Relaxed structures: R-3m NaScO2(0001) on P63/mmc MoSe2(0001)

2 cells of NaScO2(0001) on 2 of MoSe2(0001), with [11-20] along [11-20]; the film is strained by +4.9% and +4.9% in the plane and −2.1% along its normal. The learned potential PET-MAD placed the film on the substrate, for up to three pairs of terminations. DFT then relaxed up to 6 Å on each side of the interface, with the rest of the substrate held and the rest of the film rigid, and the same atoms of each slab alone.

The interface (8 Mo, 8 Na, 16 O, 8 Sc and 16 Se atoms), relaxed in r2SCAN+rVV10:
56
Lattice="3.31 0 0 0 5.733 0 0 0 60.48" pbc="T T F"
Se 1.66 0.955 7.294
Se 0.005 3.822 7.294
Mo 0.003 1.91 8.949
Mo 1.658 4.777 8.949
Se 1.657 0.954 10.598
Se 0.002 3.821 10.598
Se 0 1.911 13.882
Se 1.655 4.777 13.882
Mo 1.655 0.956 15.542
Mo 0 3.822 15.542
Se 0 1.911 17.201
Se 1.655 4.777 17.201
Se 1.655 0.956 20.445
Se 0 3.822 20.445
Mo 0 1.911 22.105
Mo 1.655 4.777 22.105
Se 1.655 0.956 23.764
Se 0 3.822 23.764
Se 3.294 0.002 27.03
Se 1.639 2.869 27.036
Mo 3.294 1.904 28.687
Mo 1.639 4.789 28.69
Se 1.639 2.877 30.336
Se 3.294 5.727 30.356
Na 3.289 1.972 32.797
O 1.634 1.009 34.046
O 3.289 3.764 34.159
Sc 3.289 5.676 35.056
Sc 1.633 2.875 35.191
O 3.289 1.88 36.21
O 1.634 4.796 36.169
Na 1.635 0.932 37.726
Na 3.289 3.826 37.758
O 1.634 2.858 39.309
O 3.289 5.725 39.309
Sc 3.289 1.903 40.376
Sc 1.634 4.77 40.376
O 1.634 0.947 41.441
O 3.289 3.814 41.441
Na 1.634 2.859 42.996
Na 3.289 5.726 42.996
O 3.289 1.903 44.55
O 1.634 4.769 44.55
Sc 1.634 0.948 45.617
Sc 3.289 3.814 45.617
O 1.634 2.858 46.682
O 3.289 5.725 46.682
Na 1.632 4.758 48.221
Na 3.287 1.917 48.259
O 1.634 0.97 49.765
O 3.289 3.78 49.797
Sc 3.289 5.705 50.774
Sc 1.631 2.901 50.91
O 1.634 4.814 51.809
O 3.291 1.834 51.937
Na 1.637 0.871 53.177

The strained slab of R-3m NaScO2(0001) alone (8 Na, 16 O and 8 Sc atoms), relaxed in r2SCAN+rVV10:
32
Lattice="3.31 0 0 0 5.733 0 0 0 33.6" pbc="T T F"
Na 3.29 1.973 6.64
O 1.635 1.014 7.832
O 3.289 3.767 7.963
Sc 3.288 5.677 8.873
Sc 1.634 2.879 9.011
O 3.289 1.877 10.013
O 1.634 4.8 9.975
Na 1.633 0.932 11.544
Na 3.289 3.825 11.58
O 1.633 2.857 13.114
O 3.288 5.724 13.114
Sc 3.288 1.902 14.18
Sc 1.633 4.769 14.18
O 1.633 0.947 15.245
O 3.288 3.813 15.245
Na 1.633 2.858 16.8
Na 3.288 5.725 16.8
O 3.288 1.902 18.355
O 1.633 4.768 18.355
Sc 1.633 0.947 19.421
Sc 3.288 3.813 19.421
O 1.633 2.857 20.486
O 3.288 5.724 20.486
Na 1.631 4.757 22.025
Na 3.286 1.916 22.064
O 1.633 0.969 23.57
O 3.288 3.78 23.601
Sc 3.288 5.704 24.578
Sc 1.63 2.901 24.714
O 1.633 4.814 25.614
O 3.29 1.833 25.741
Na 1.636 0.87 26.982
